Relaxed surfaces of KS9 (P21)

Miller indices refer to the conventional cell with roughly a = 6.4 Å, b = 6.5 Å, c = 26.8 Å, beta = 93.8°. A slab's termination, or an adsorbate's site, needn't be the most stable one. Unless it was free, the lattice is the bulk crystal's, which may come from another functional.

A (001) slab (4 K and 36 S atoms), relaxed in r2SCAN+rVV10:
40
Lattice="6.3847 0 0 0 6.5253 0 0 0 39.2975" pbc="T T F"
S 0.137 3.216 7.715
S 3.293 6.369 7.78
K 0.054 0.029 7.894
K 3.278 3.158 8.199
S 6.148 3.957 9.6
S 2.788 0.346 9.713
S 4.407 0.878 10.857
S 1.349 3.797 10.908
S 1.126 2.125 12.125
S 4.97 5.786 12.056
S 3.371 5.455 13.305
S 6.082 2.676 13.507
S 3.199 0.532 14.577
S 0.573 4.014 14.803
S 4.575 0.305 16.095
S 1.364 2.933 16.37
S 3.634 5.805 17.614
S 6.303 2.869 17.834
S 2.831 0.672 18.898
S 0.206 4.469 19.09
S 4.34 1.207 20.207
S 1.715 3.935 20.399
S 4.628 6.131 21.464
S 0.912 2.542 21.683
S 3.182 6.196 22.927
S 6.356 3.567 23.203
S 3.973 0.752 24.494
S 1.347 3.795 24.72
S 4.849 5.939 25.79
S 1.175 2.192 25.993
S 5.961 2.523 27.242
S 3.421 5.388 27.172
S 3.198 0.534 28.389
S 0.14 4.141 28.44
S 1.759 3.608 29.584
S 4.783 0.695 29.698
K 1.269 6.421 31.098
K 4.492 3.292 31.403
S 1.253 3.107 31.517
S 4.409 6.479 31.582

A (110) slab (12 K and 108 S atoms), relaxed in r2SCAN+rVV10 with the first 40 atoms held:
120
Lattice="9.1293 0 0 1.2856 26.7543 0 0 0 27.7356" pbc="T T F"
K 8.377 24.46 12.338
S 6.189 6.465 12.49
S 2.28 6.671 12.491
K 3.93 24.578 12.492
S 6.759 0.957 12.739
S 2.29 0.926 12.839
S 7.573 2.845 12.879
S 2.318 10.985 12.937
S 2.38 20.408 12.868
S 6.204 20.323 13.024
S 0.877 5.275 13.064
S 6.282 10.767 13.053
S 3.137 2.765 13.222
S 6.889 16.049 13.242
S 7.843 12.021 13.529
S 7.44 7.703 13.552
S 1.377 14.803 13.6
S 2.792 16.299 13.665
S 1.024 19.127 13.727
S 5.298 5.162 13.803
S 1.32 9.496 13.948
S 2.623 7.905 14.103
S 7.552 21.501 14.085
S 5.828 14.562 14.192
S 1.908 3.983 14.328
S 3.261 12.179 14.318
S 6.305 9.203 14.393
S 5.594 18.889 14.372
S 3.139 21.556 14.445
S 6.833 3.903 14.468
S 7.151 17.564 14.616
S 1.555 24.583 14.554
S 6.224 24.603 14.649
S 2.051 17.78 14.891
S 7.169 13.258 15.043
K 9.166 1.074 15.052
S 1.825 13.453 15.087
K 4.752 0.943 15.16
S 1.621 22.652 15.274
S 6.534 22.709 15.398
S 1.567 6.642 7.826
S 6.727 6.879 7.918
K 3.817 24.723 7.95
K 8.372 24.787 7.954
S 2.933 2.777 8.051
S 6.67 20.66 8.192
S 2.143 0.902 8.266
S 6.685 0.947 8.324
S 7.547 2.801 8.325
S 6.548 11.177 8.429
S 1.511 20.51 8.436
S 5.387 5.427 8.488
S 1.333 10.776 8.651
S 2.062 16.271 8.668
S 2.863 12.133 8.913
S 0.708 5.206 9.021
S 2.786 7.815 8.984
S 7.074 16.512 9.018
S 5.652 15.021 9.064
S 5.353 19.372 9.121
S 7.073 8.107 9.537
S 5.689 9.636 9.488
S 2.863 21.711 9.477
S 2.29 3.97 9.6
S 6.514 4.07 9.595
S 0.969 14.78 9.571
S 7.548 12.392 9.748
S 7.571 21.742 9.74
S 9.986 19.129 9.817
S 1.623 9.212 9.958
S 1.51 24.794 10
S 6.067 24.769 10.005
S 2.358 17.748 10.077
S 6.419 18.034 10.249
S 2.281 13.43 10.407
K 9.19 1.292 10.506
K 4.5 1.428 10.464
S 6.154 13.693 10.551
S 6.138 22.831 10.709
S 1.855 22.921 10.792
K 3.899 24.19 16.877
S 7.125 6.49 17.081
K 8.628 24.277 17.11
S 1.92 6.308 17.162
S 2.272 0.798 17.432
S 7.252 10.782 17.396
S 7.017 0.773 17.516
S 3.211 2.634 17.511
S 2.175 10.647 17.456
S 5.698 5.129 17.677
S 7.364 20.406 17.671
S 2.767 15.916 17.765
S 2.15 20.212 17.79
S 7.927 2.594 17.87
S 6.507 14.875 17.944
S 3.721 11.891 18.018
S 3.159 7.574 18.209
S 7.95 16.325 18.194
S 1.048 5.021 18.503
S 6.261 9.366 18.519
S 6.108 19.078 18.573
S 7.502 7.729 18.681
S 8.204 12.082 18.678
S 1.678 14.433 18.688
S 3.514 21.506 18.749
S 2.04 9.171 18.879
S 6.182 24.4 18.948
S 6.702 3.837 18.955
S 2.594 3.751 19.106
S 1.658 18.753 19.142
S 1.808 24.387 19.148
S 3.176 17.354 19.181
S 8.176 21.688 19.152
S 6.797 13.419 19.373
K 4.631 0.577 19.511
S 2.994 13.098 19.524
S 7.228 17.665 19.574
K 0.168 0.502 19.74
S 2.571 22.722 20.072
S 6.706 22.753 20.057

A (010) slab (8 K and 72 S atoms), relaxed in r2SCAN+rVV10 with the first 40 atoms held:
80
Lattice="6.3847 0 0 1.8383 26.722 0 0 0 27.6909" pbc="T T F"
S 5.162 5.847 11.043
S 5.278 19.715 11.136
S 5.464 15.39 11.447
S 6.885 20.952 11.46
S 6.602 7.213 11.597
S 4.99 10.106 11.832
S 6.462 11.544 11.788
S 5.251 25.204 11.905
S 6.159 1.492 12.045
K 3.008 1.749 11.974
K 1.999 25.099 12.162
S 6.46 16.887 12.453
S 4.715 23.311 12.521
S 4.936 4.618 12.707
S 5.118 18.426 12.729
S 6.542 3.347 12.855
S 5.734 8.525 12.926
S 4.669 14.114 12.852
S 6.33 22.176 13.065
S 6.177 12.804 13.386
S 3.061 20.875 14.305
S 2.945 7.007 14.398
S 1.338 5.77 14.723
S 2.758 11.332 14.709
S 1.621 19.509 14.86
S 1.761 15.178 15.05
S 3.233 16.616 15.094
S 2.972 1.518 15.168
K 5.215 24.973 15.237
S 2.064 25.23 15.308
K 6.224 1.623 15.425
S 1.763 9.835 15.716
S 3.508 3.411 15.783
S 3.105 8.296 15.991
S 3.287 22.104 15.97
S 3.554 12.608 16.115
S 1.681 23.375 16.117
S 2.489 18.197 16.189
S 1.893 4.546 16.327
S 2.046 13.918 16.648
S 2.932 20.866 7.708
S 3.014 6.971 7.855
S 1.417 5.699 8.057
S 2.635 11.25 8.116
S 1.816 15.201 8.391
S 1.533 19.506 8.353
S 3.255 16.668 8.521
S 1.997 25.236 8.61
S 3.094 1.477 8.658
K 5.16 24.938 8.741
K 6.349 1.7 8.865
S 1.685 9.748 9.159
S 3.549 3.369 9.306
S 3.248 22.132 9.332
S 3.055 8.238 9.469
S 3.494 12.548 9.463
S 1.672 23.438 9.542
S 2.458 18.197 9.645
S 1.889 4.496 9.71
S 2.038 13.919 9.984
S 5.265 5.82 17.751
S 5.493 15.578 17.987
S 6.561 21.104 18.12
S 6.396 11.53 18.224
S 5.018 19.776 18.322
S 6.613 7.229 18.395
S 4.905 10.117 18.408
S 5.182 25.231 18.356
S 6.34 1.599 18.527
K 3.149 1.737 18.528
K 1.966 25.143 18.728
S 6.672 16.927 18.999
S 4.749 14.212 19.34
S 4.897 4.552 19.386
S 5.615 8.584 19.587
S 6.43 3.259 19.739
S 4.908 23.676 19.674
S 6.236 12.862 19.784
S 5.465 18.393 19.787
S 6.509 22.426 19.755

A (011) slab (8 K and 72 S atoms), relaxed in r2SCAN+rVV10 with the first 48 atoms held:
80
Lattice="6.3847 0 0 1.8383 27.5072 0 0 0 31.0958" pbc="T T F"
S 5.162 8.511 11.534
S 6.602 9.97 11.749
S 1.621 22.688 12.002
S 8.065 26.742 12.306
S 3.287 25.472 12.464
S 5.734 11.559 12.729
S 3.233 19.934 12.916
S 1.761 18.526 13.214
K 3.008 4.751 13.412
S 4.936 7.712 13.442
S 6.159 4.518 13.541
S 2.489 21.729 13.604
S 2.758 14.709 13.795
S 6.542 6.512 13.888
S 3.413 1.561 14.119
K 0.16 1.519 14.394
S 2.945 10.434 14.519
S 5.278 23.553 14.674
S 6.885 24.831 14.695
S 3.554 16.282 14.858
S 1.338 9.309 15.127
S 1.763 13.494 15.128
S 2.046 17.681 15.065
S 4.715 27.375 15.166
S 3.105 12.063 15.761
S 5.464 19.425 16.002
S 6.33 26.402 15.964
S 5.118 22.679 16.527
S 2.972 5.283 16.569
S 6.46 21.118 16.625
S 3.508 7.269 16.718
K 6.224 5.447 16.793
S 1.893 8.5 16.977
S 6.462 15.77 17.246
K 3.377 2.127 17.411
S 0.226 2.393 17.418
S 3.061 25.432 17.478
S 4.99 14.383 17.629
S 4.669 18.519 17.67
S 5.162 10.059 17.873
S 6.602 11.518 18.088
S 1.621 24.236 18.341
S 6.177 17.373 18.499
S 6.227 0.783 18.645
S 3.287 27.02 18.803
S 5.734 13.107 19.068
S 3.233 21.482 19.255
S 1.761 20.074 19.553
S 5.129 27.464 7.877
K 1.879 27.103 8.128
S 5.23 21.958 8.249
S 6.855 23.21 8.168
S 4.725 25.747 8.914
S 6.39 24.736 9.537
S 5.57 17.897 9.585
S 5.154 21.144 10.13
S 6.523 19.606 10.226
S 6.373 14.161 10.801
K 3.342 0.443 11.122
S 0.183 0.838 11.059
S 3.065 23.875 11.141
S 4.711 16.987 11.217
S 4.922 12.786 11.29
S 6.172 15.782 12.047
K 2.933 6.54 19.79
S 4.856 9.321 19.793
S 6.101 6.116 19.93
S 2.508 23.285 19.934
S 2.758 16.176 20.206
S 6.432 8.11 20.311
S 3.514 17.792 21.238
S 2.026 19.206 21.396
S 3.113 12.155 21.503
S 1.519 15.115 21.458
S 1.543 10.844 21.587
S 2.669 13.846 22.598
S 2.791 6.834 22.946
K 6.005 6.985 23.157
S 1.543 9.959 23.498
S 3.111 8.693 23.758

A (21-2) slab (20 K and 180 S atoms), relaxed in r2SCAN+rVV10 with the first 101 atoms held:
200
Lattice="14.5286 0 0 -1.9979 27.0323 0 0 0 32.6645" pbc="T T F"
K 14.332 0.543 12.823
S 7.951 5.946 13.113
S 1.739 17.483 13.208
S 11.94 4.72 13.449
S 12.552 21.151 13.546
S 1.749 22.38 13.498
S 1.614 11.738 13.584
S 6.845 14.14 13.58
S 6.955 2.222 13.672
S 7.59 10.225 13.736
S 10.346 3.426 13.786
S 2.576 15.797 14.047
S 6.955 18.452 14.027
K 9.544 24.106 14.035
S 2.537 24.22 13.992
S 11.478 0.214 14.112
S 6.591 7.092 14.142
K 4.295 0.467 14.157
S 11.156 8.901 14.282
S 5.536 12.749 14.337
S 1.093 4.486 14.475
S 3.655 19.824 14.607
S 10.098 12.84 15.046
S 1.97 21.003 14.997
S 10.919 1.942 15.084
S 7.453 15.359 15.123
S 12.075 5.839 15.175
S 10.5 7.165 15.179
S 6.677 11.285 15.246
S 6.143 16.95 15.177
S 5.852 22.183 15.21
S 11.71 14.086 15.335
S 8.086 19.645 15.271
K -0.472 23.775 15.373
S 1.411 0.031 15.477
S -0.105 3.094 15.48
S 6.748 24.018 15.479
K 8.471 0.11 15.658
S 11.908 18.407 15.688
S 11.842 10.126 15.788
S 2.09 5.512 15.948
S 0.387 8.381 15.898
S 10.406 17.05 16.043
S 6.079 4.287 16.284
S 10.416 21.947 16.333
S 10.281 11.305 16.419
S 0.984 13.707 16.415
S 6.69 20.718 16.381
S 1.093 1.789 16.506
S 4.484 2.993 16.62
S 1.729 9.792 16.571
S 11.205 23.786 16.827
S 11.244 15.364 16.882
S 1.094 18.019 16.862
K 3.683 23.673 16.87
S 3.619 26.813 16.946
K 12.962 0.033 16.992
S 0.73 6.658 16.977
S 5.294 8.468 17.117
S -0.326 12.316 17.171
S 9.76 4.053 17.31
S 12.322 19.39 17.442
S 10.637 20.57 17.831
S 5.058 1.508 17.919
S 4.237 12.406 17.881
S 6.213 5.406 18.01
S 4.638 6.732 18.014
S 1.592 14.925 17.958
S 0.282 16.517 18.012
S -0.01 21.749 18.045
S 0.816 10.852 18.081
S 2.224 19.211 18.105
S 5.849 13.653 18.17
K 8.196 23.341 18.207
S 8.562 2.66 18.315
S 0.886 23.585 18.314
S 8.08 26.63 18.312
S 6.046 17.974 18.522
K 0.611 26.709 18.493
S 5.981 9.693 18.622
S 9.054 7.947 18.733
S 10.757 5.079 18.782
S 4.545 16.616 18.877
S 0.217 3.854 19.119
S 9.651 13.273 19.249
S 0.829 20.285 19.215
S 4.555 21.514 19.167
S 9.76 1.355 19.341
S 4.42 10.872 19.254
S 10.396 9.359 19.406
S 13.151 2.56 19.455
S 5.382 14.93 19.717
S 9.761 17.586 19.696
K 12.35 23.24 19.704
S 5.343 23.353 19.662
S 9.397 6.225 19.811
S 12.286 26.38 19.781
K 5.103 26.633 19.826
S -0.567 8.035 19.951
S 8.341 11.883 20.006
S 6.461 18.957 20.277
S 9.236 5.571 7.854
S 7.58 4.384 8.093
S 8.028 1.003 8.516
S 8.379 9.702 8.655
S 12.953 5.23 8.864
S 8.007 2.82 9.416
S 7.521 13.745 9.392
S 9.339 6.675 9.603
S 7.751 7.975 9.586
K 10.855 24.889 9.718
S 8.753 19.232 9.827
S 13.09 0.84 9.857
S 11.689 3.935 9.896
S 9.041 15.046 9.87
K 5.311 1.657 9.986
S 9.122 10.943 10.119
S 12.18 9.149 10.232
S 13.951 6.304 10.306
S 7.361 17.835 10.393
S 7.358 23.011 10.527
S 3.242 5.058 10.607
S 7.6 12.185 10.735
S 12.778 14.537 10.772
S 12.777 2.549 10.926
S 1.694 3.724 10.949
S 13.485 10.616 10.853
K 10.028 0.921 11.038
S 12.708 18.825 11.236
S 2.746 0.465 11.264
S 12.592 7.452 11.331
S 8.363 16.313 11.342
K 0.925 24.505 11.253
S 8.244 24.713 11.266
S 2.512 9.241 11.532
S 11.458 13.149 11.511
S 9.221 20.352 11.487
S 6.969 4.907 11.648
S 7.53 21.487 11.9
S 2.323 2.236 12.229
S 1.493 13.255 12.188
S 3.453 6.164 12.346
S -1.159 15.747 12.327
S 11.673 22.547 12.33
S 1.892 7.497 12.447
S 12.596 11.661 12.385
S 12.008 17.292 12.417
S -0.636 20.042 12.399
S 12.624 24.381 12.408
S 3.088 14.515 12.52
S 7.153 0.502 12.562
K 5.454 24.422 12.643
S 5.76 3.582 12.717
S 3.241 18.838 12.856
S 3.174 10.515 13.006
S 6.246 8.815 13.069
S 4.059 3.581 20.361
S 4.746 20.113 20.639
S 13.739 1.086 20.759
S 0.392 4.964 20.844
S 12.901 12.036 20.789
S 10.279 14.489 20.788
S 13.361 6.312 20.906
S 9.491 10.424 20.911
S -0.056 13.367 20.926
S 8.985 16.09 20.879
S 10.85 18.841 20.926
S 8.591 21.398 20.902
S 2.305 26.15 21.045
K 9.4 26.112 21.132
K 2.399 22.787 21.189
S 9.559 23.178 21.183
S 2.915 2.19 21.407
S 0.223 9.309 21.369
S -0.238 17.663 21.365
S 3.262 7.577 21.516
S 4.995 4.741 21.781
S 3.821 13.032 22.045
S 9.448 19.897 22.021
S 4.64 9 22.081
S 13.247 10.494 22.114
S 13.092 16.174 22.132
S 4.124 0.76 22.268
S -0.484 22.928 22.339
S 12.734 21.367 22.512
S -0.298 14.523 22.613
S 3.784 17.367 22.602
K -0.407 25.905 22.565
S 3.577 5.917 22.688
S 2.625 11.553 22.838
S 0.49 18.843 22.888
K 6.343 21.522 23.159
S 3.857 10.103 23.632
S 4.464 14.258 23.574
S 5.067 18.499 23.743
S -1.07 19.925 23.749
S 3.126 15.815 23.777
S 3.834 22.952 23.964
S 2.835 21.19 24.19
S 3.923 19.709 25.074

A (011) slab (8 K and 72 S atoms), relaxed in r2SCAN+rVV10 with the first 47 atoms held:
80
Lattice="6.3847 0 0 1.8383 27.5072 0 0 0 31.0538" pbc="T T F"
S 2.945 8.886 11.227
S 5.278 22.005 11.382
S 1.338 7.761 11.835
S 4.715 25.827 11.874
S 3.105 10.515 12.469
S 5.464 17.877 12.71
S 6.33 24.854 12.672
S 5.118 21.131 13.235
S 2.972 3.736 13.277
S 6.46 19.57 13.333
S 3.508 5.721 13.426
K 6.224 3.899 13.501
S 1.893 6.952 13.685
S 6.462 14.222 13.954
K 3.377 0.579 14.119
S 0.226 0.845 14.127
S 3.061 23.884 14.186
S 4.99 12.835 14.338
S 4.669 16.971 14.378
S 5.162 8.511 14.581
S 6.602 9.97 14.796
S 1.621 22.688 15.049
S 6.177 15.825 15.207
S 8.065 26.742 15.353
S 3.287 25.472 15.511
S 5.734 11.559 15.776
S 3.233 19.934 15.963
S 1.761 18.526 16.261
K 3.008 4.751 16.459
S 4.936 7.712 16.49
S 6.159 4.518 16.588
S 2.489 21.729 16.651
S 2.758 14.709 16.842
S 6.542 6.512 16.935
S 3.413 1.561 17.166
K 0.16 1.519 17.441
S 2.945 10.434 17.566
S 5.278 23.553 17.721
S 6.885 24.831 17.743
S 3.554 16.282 17.905
S 2.046 17.681 18.112
S 1.338 9.309 18.174
S 1.763 13.494 18.175
S 4.715 27.375 18.213
S 3.105 12.063 18.808
S 5.464 19.425 19.049
S 6.33 26.402 19.011
S 2.864 22.249 7.702
S 2.034 26.772 7.769
K 5.199 26.271 7.967
S 1.457 21.106 8.675
S 3.258 23.802 9.028
S 1.717 25.174 9.006
S 3.214 18.431 9.552
S 1.786 16.971 9.813
S 2.4 20.187 10.253
S 2.642 13.118 10.464
S 3.392 0.045 10.87
K 2.001 27.49 11.032
S 6.884 23.284 11.401
S 3.52 14.691 11.456
S 2.054 16.133 11.669
S 1.722 11.915 11.859
S 3.039 5.338 19.649
S 5.15 22.679 19.583
S 6.476 21.107 19.668
S 3.52 7.335 19.804
K 6.27 5.578 19.882
S 1.882 8.538 20.043
S 6.428 15.722 20.304
S 4.929 14.373 20.725
S 4.681 18.507 20.712
S 5.261 10.057 21.094
S 6.615 11.569 21.408
S 6.182 17.355 21.527
S 5.596 13.152 22.243
K 2.984 6.429 22.809
S 6.164 6.075 22.965
S 4.873 9.237 22.991
S 6.355 8 23.649

A (10-1) slab (8 K and 72 S atoms), relaxed in r2SCAN+rVV10 with the first 30 atoms held:
80
Lattice="6.5253 0 0 0 27.106 0 0 0 29.4558" pbc="T T F"
S 2.237 20.692 12.512
S 3.623 24.332 12.464
S 2.89 12.438 12.716
S 4.487 13.729 12.785
S 3.83 19.449 12.886
S 2.549 16.397 13.054
S 2.699 8.146 13.304
S 4.028 9.584 13.94
S 3.957 4.344 14.011
S 3.954 15.273 14.052
S 0.546 23.381 14.074
S 2.933 11.268 14.408
S 5.407 22.208 14.504
K 0.001 2.698 14.614
S 3.147 2.58 14.7
K 3.264 26.55 14.842
S 6.409 26.668 14.756
S 2.144 7.04 14.952
S 6.196 17.98 15.048
S 3.809 5.867 15.382
S 0.691 13.975 15.404
S 0.694 24.904 15.445
S 0.765 19.664 15.516
S 5.962 21.102 16.152
S 5.811 12.85 16.402
S 0.568 9.799 16.57
S 1.225 15.519 16.671
S 6.152 16.809 16.74
S 5.5 8.556 16.944
S 0.36 4.916 16.992
S 0.544 22.294 7.739
S 5.404 21.167 8.204
S 0.136 25.644 8.359
K 3.502 25.152 8.474
S 6.186 16.953 8.727
S 0.748 23.842 9.104
S 0.493 12.852 9.168
S 0.755 18.629 9.216
S 5.953 20.055 9.862
S 0.681 8.738 10.229
S 5.752 11.699 10.308
S 1.117 14.426 10.344
S 5.589 7.491 10.441
S 6.089 15.774 10.413
S 0.346 3.653 10.543
S 2.567 21.646 10.729
S 4.189 22.914 11.104
S 0.365 10.388 11.415
K 2.995 2.166 11.521
S 3.049 26.077 11.528
S 6.19 2.006 11.566
K 6.379 25.899 11.598
S 3.553 17.707 11.824
S 0.901 5.136 11.853
S 5.829 6.435 12.187
S 2.567 22.813 17.269
S 0.291 11.541 17.632
S 4.164 24.112 17.603
S 2.928 0.136 17.89
S 6.312 3.17 17.927
K 3.117 3.349 17.858
K 6.258 27.082 17.935
S 3.627 18.86 18.041
S 0.927 6.334 18.351
S 5.829 7.602 18.727
S 3.608 25.595 18.913
S 2.826 13.474 19.043
S 2.327 21.757 19.014
S 4.38 14.822 19.112
S 2.489 17.548 19.147
S 3.944 20.51 19.226
S 2.69 9.193 19.594
S 4.018 10.619 20.24
S 3.756 16.396 20.288
S 4.011 5.406 20.352
S 2.923 12.295 20.729
K 0.239 4.096 20.982
S 3.399 3.603 21.096
S 2.142 8.081 21.252
S 3.807 6.953 21.717

A (11-1) slab (12 K and 108 S atoms), relaxed in r2SCAN+rVV10 with the first 40 atoms held:
120
Lattice="9.1293 0 0 -3.1796 26.9189 0 0 0 28.9916" pbc="T T F"
S -2.284 21.523 12.31
S 1.54 21.466 12.478
K -0.163 2.287 13.206
K 4.553 2.176 13.335
S 2.888 22.806 13.324
S 6.02 25.923 13.265
S 2.225 17.29 13.417
S 5.49 20.406 13.374
S 1.559 25.959 13.355
S -1.525 22.922 13.67
S -1.872 17.608 13.792
S 6.784 12.248 13.974
S 5.842 16.123 13.98
S 0.93 20.28 14.049
S 1.618 12.053 14.125
S 1.525 7.717 14.299
S 6.745 7.921 14.265
S 6.086 24.142 14.301
S 3.179 13.369 14.382
S 1.87 24.219 14.414
S 2.487 19.016 14.514
S 1.164 15.986 14.605
S 6.516 19.275 14.749
S 5.342 6.642 15.066
S 2.776 9.117 15.136
S -1.403 13.659 15.133
S 5.785 10.951 15.222
S 2.909 4.215 15.295
S 2.094 2.33 15.476
S 6.755 2.317 15.58
S 7.602 4.194 15.647
S 7.088 9.41 15.645
K -0.753 25.977 15.632
S 1.641 10.738 15.711
S 2.505 14.844 15.664
S 6.29 15.044 15.674
S 0.634 6.655 15.813
K 3.93 26.12 15.764
S 6.373 5.582 16.531
S 2.169 5.527 16.681
S 6.172 20.973 7.962
S 2.378 21.12 8.016
S 2.67 25.649 8.209
K 3.663 0.88 8.487
K 8.207 0.921 8.496
S -2.023 25.619 8.49
S 0.855 19.922 8.712
S -1.632 22.269 8.849
S 6.571 16.783 8.902
S 1.532 24.224 9.139
S 2.505 17.1 9.316
S 1.103 15.592 9.398
S 1.903 11.666 9.475
S 5.395 19.823 9.5
S 2.666 22.545 9.495
S -2.644 23.96 9.511
S 1.936 7.331 9.748
S 5.794 11.361 9.732
S 5.881 7.081 9.809
S 7.345 12.717 9.816
S 5.468 15.462 10.033
S 6.865 18.483 10.033
S 1.663 18.76 10.203
S 0.517 6.037 10.486
S 1.53 1.652 10.589
S 6.075 1.692 10.599
S 2.863 13.076 10.62
S 7.117 8.465 10.699
S 0.936 10.359 10.737
S 7.117 3.467 10.797
S 2.592 3.384 10.988
S 2.257 8.825 11.131
S 6.761 14.245 11.076
S 1.446 14.5 11.107
K 3.825 25.239 11.145
S 4.894 6.011 11.247
S 5.976 10.061 11.321
K -0.687 25.375 11.343
S 1.48 4.851 11.905
S 6.328 4.772 12.16
S 2.628 22.058 16.862
S -2.519 21.94 17.117
K 4.534 3.16 17.847
S -1.742 17.707 17.853
S 1.628 26.338 17.91
K 0.1 3.018 17.966
S 1.388 20.852 17.972
S -1.274 23.353 17.995
S -2.816 26.422 18.022
S 3.272 18.099 18.225
S 3.454 23.444 18.188
S 6.983 12.347 18.436
S 2.918 12.595 18.357
S 1.891 16.582 18.438
S 6.052 20.665 18.637
S 2.831 8.254 18.903
S -0.682 13.745 18.856
S 7.093 8.067 18.992
S 6.32 16.341 18.968
S -1.512 19.384 19.031
S 1.964 24.607 18.99
S -2.389 24.699 19.08
S 2.532 19.723 19.253
S 3.838 14.055 19.482
S 1.854 11.36 19.618
S 1.356 7.034 19.682
S 6.767 2.842 19.974
S 2.311 2.852 20.055
S 7.926 9.587 20.106
S 6.646 11.206 20.116
S -1.505 15.197 20.066
S 2.408 15.426 20.06
K 3.986 26.812 20.053
S 5.849 6.926 20.168
S 3.087 9.818 20.213
K -0.437 26.874 20.194
S 8.01 4.326 20.672
S 3.382 4.476 20.717
S 2.137 5.978 21.299
S 6.946 5.824 21.547

A (211) slab (20 K and 180 S atoms), relaxed in r2SCAN+rVV10 with the first 120 atoms held:
200
Lattice="14.5286 0 0 -5.0536 27.1014 0 0 0 33.4221" pbc="T T F"
S 7.272 2.64 12.477
S 0.282 19.567 12.539
S 0.829 23.522 12.499
K -0.197 2.772 12.624
S 10.346 5.811 12.633
S 6.046 21.11 12.566
S 10.281 14.118 12.662
S 10.5 9.799 12.784
S 6.955 4.632 12.903
S 1.093 7.034 12.956
S 1.592 18.039 12.987
S 0.387 11.178 13.085
S -0.326 15.314 13.059
S 12.075 8.538 13.196
S 1.729 12.729 13.281
S 4.545 19.933 13.329
K 2.334 26.586 13.41
S -4.975 26.851 13.435
S 5.849 16.897 13.587
S 4.237 15.623 13.704
S 9.761 21.111 13.802
S 8.657 25.024 13.755
K 4.295 3.118 13.915
S 6.461 22.594 13.923
S 4.776 23.836 13.923
S 11.478 2.863 13.951
S 2.09 8.47 14.032
S 5.294 11.644 14.214
S 10.919 4.809 14.332
S -0.105 6.027 14.347
S 0.816 14.21 14.381
S 0.73 9.881 14.649
S -3.637 22.633 14.609
S 6.079 7.413 14.735
S 9.651 16.876 14.731
S 5.382 18.596 14.655
S -0.518 27.054 14.788
S -1.307 25.152 14.895
K 6.489 26.959 14.863
S 1.411 3.118 15.305
S 5.981 13.279 15.26
S 9.496 24 15.326
S 8.949 20.045 15.366
S 0.185 21.589 15.394
K 8.471 3.25 15.452
S 4.484 6.289 15.461
S 4.42 14.596 15.489
S 4.638 10.277 15.611
S 1.093 5.11 15.73
S 9.76 7.512 15.783
S 10.259 18.517 15.814
S 9.054 11.657 15.912
S 8.341 15.792 15.886
S 6.213 9.016 16.023
S 10.396 13.208 16.108
S -1.316 20.411 16.157
K -3.527 27.064 16.238
S 8.746 0.227 16.262
S -0.013 17.375 16.414
S -1.625 16.101 16.531
S 3.899 21.589 16.63
S 2.796 25.502 16.583
K 12.962 3.596 16.742
S 5.617 3.342 16.779
S 0.599 23.073 16.751
S -1.086 24.315 16.75
S 10.757 8.949 16.859
S -0.567 12.122 17.042
S 5.058 5.287 17.16
S 8.562 6.505 17.174
S 9.483 14.688 17.209
S 5.03 23.111 17.437
S 9.397 10.36 17.477
S -0.479 19.074 17.483
S 13.202 0.43 17.615
S 0.217 7.891 17.563
S 3.79 17.354 17.559
K 5.681 0.336 17.691
S 7.36 25.63 17.723
S 10.078 3.596 18.132
S 0.119 13.757 18.087
S 3.087 20.523 18.193
S 8.852 22.067 18.221
S 3.635 24.478 18.154
K 2.609 3.728 18.279
S 13.151 6.767 18.288
S -1.441 15.074 18.316
S -1.223 10.755 18.438
S 9.76 5.588 18.558
S 3.899 7.99 18.611
S 4.397 18.995 18.642
S 3.193 12.135 18.739
S 2.48 16.271 18.714
S 0.352 9.494 18.85
S 4.534 13.686 18.936
S 7.351 20.889 18.984
K 10.193 0.441 19.065
S 2.884 0.706 19.09
S 8.654 17.853 19.242
S 7.042 16.579 19.359
S -3.065 25.98 19.41
S -1.962 22.067 19.457
S -0.245 3.82 19.606
K 7.101 4.074 19.569
S 9.267 23.551 19.578
S 7.581 24.793 19.578
S 4.896 9.427 19.687
S 8.1 12.6 19.869
S -0.804 5.765 19.987
S 2.701 6.983 20.002
S 3.622 15.166 20.036
S 3.535 10.838 20.304
S 8.188 19.552 20.31
S -0.831 23.589 20.264
S 7.341 0.909 20.442
S 8.885 8.369 20.39
S -2.072 17.832 20.386
K 14.348 0.814 20.518
S 1.499 26.108 20.55
S 8.786 14.235 20.914
S 5.395 23.828 7.824
S 6.847 19.907 8.117
S 5.701 25.829 8.057
S 7.755 21.598 8.862
S 6.99 15.759 9.117
S -4.307 24.281 9.152
K 2.911 25.055 9.168
S -3.956 26.275 9.325
S 6.141 22.761 9.455
S -2.682 20.576 9.643
S 6.125 18.862 9.737
S 6.878 6.454 10.105
S 6.327 10.702 10.219
S 5.562 14.733 10.169
S 7.51 17.415 10.219
K 7.7 25.513 10.445
S 10.333 19.485 10.481
S 7.638 12.227 10.656
S 0.146 24.555 10.796
S 0.727 26.515 10.778
S 10.207 15.183 10.895
S -2.763 16.529 10.926
S -2.251 22.143 10.91
S -4.011 23.271 10.945
S 1.113 20.643 10.995
K 9.917 2.519 11.082
S 7.888 7.917 11.145
S 11.197 11.167 11.412
S 5.711 5.537 11.562
S 6.564 13.678 11.637
S 6.505 9.316 11.734
S 2.236 22.156 11.84
S 11.933 6.94 11.901
S 0.991 16.395 11.907
S -3.382 18.231 11.904
K -2.305 26.017 11.889
S 4.619 24.768 12.077
S 5.264 26.719 12.122
S 11.849 12.796 12.484
S 4.196 4.081 20.855
S -2.752 21.007 21.039
S 3.222 22.595 21.034
S -2.215 24.956 20.979
S 7.227 15.551 21.142
S 7.367 7.178 21.212
S 7.469 11.23 21.275
K 11.08 4.806 21.396
S 3.89 6.042 21.374
S -1.385 13.858 21.53
S -1.449 19.472 21.473
S 11.293 16.647 21.601
S 9.05 9.963 21.676
S 11.759 12.342 21.717
S 1.778 21.421 21.894
S 12.62 8.168 22.021
S 2.995 18.342 22.017
S 1.354 17.132 22.288
S 3.599 24.16 22.324
S 8.302 4.062 22.391
S 1.816 25.247 22.358
K 1.321 4.661 22.513
S -0.867 9.782 22.734
S 2.261 13.16 22.659
S -1.967 15.45 22.704
S 8.117 6.051 22.806
K 5.722 2.361 22.937
S 2.697 20.045 23.13
S 2.848 8.931 23.21
S 12.303 11.207 23.35
S 13.067 3.813 23.491
S 11.913 7.028 23.667
S 3.143 14.723 23.661
S 1.674 16.102 24.048
K 5.486 7.27 24.061
S 1.55 11.861 24.088
S 1.647 7.485 24.186
S 13.221 5.624 24.41
S 3.066 10.527 24.495
S 3.744 4.792 24.561
S 2.769 6.332 25.483
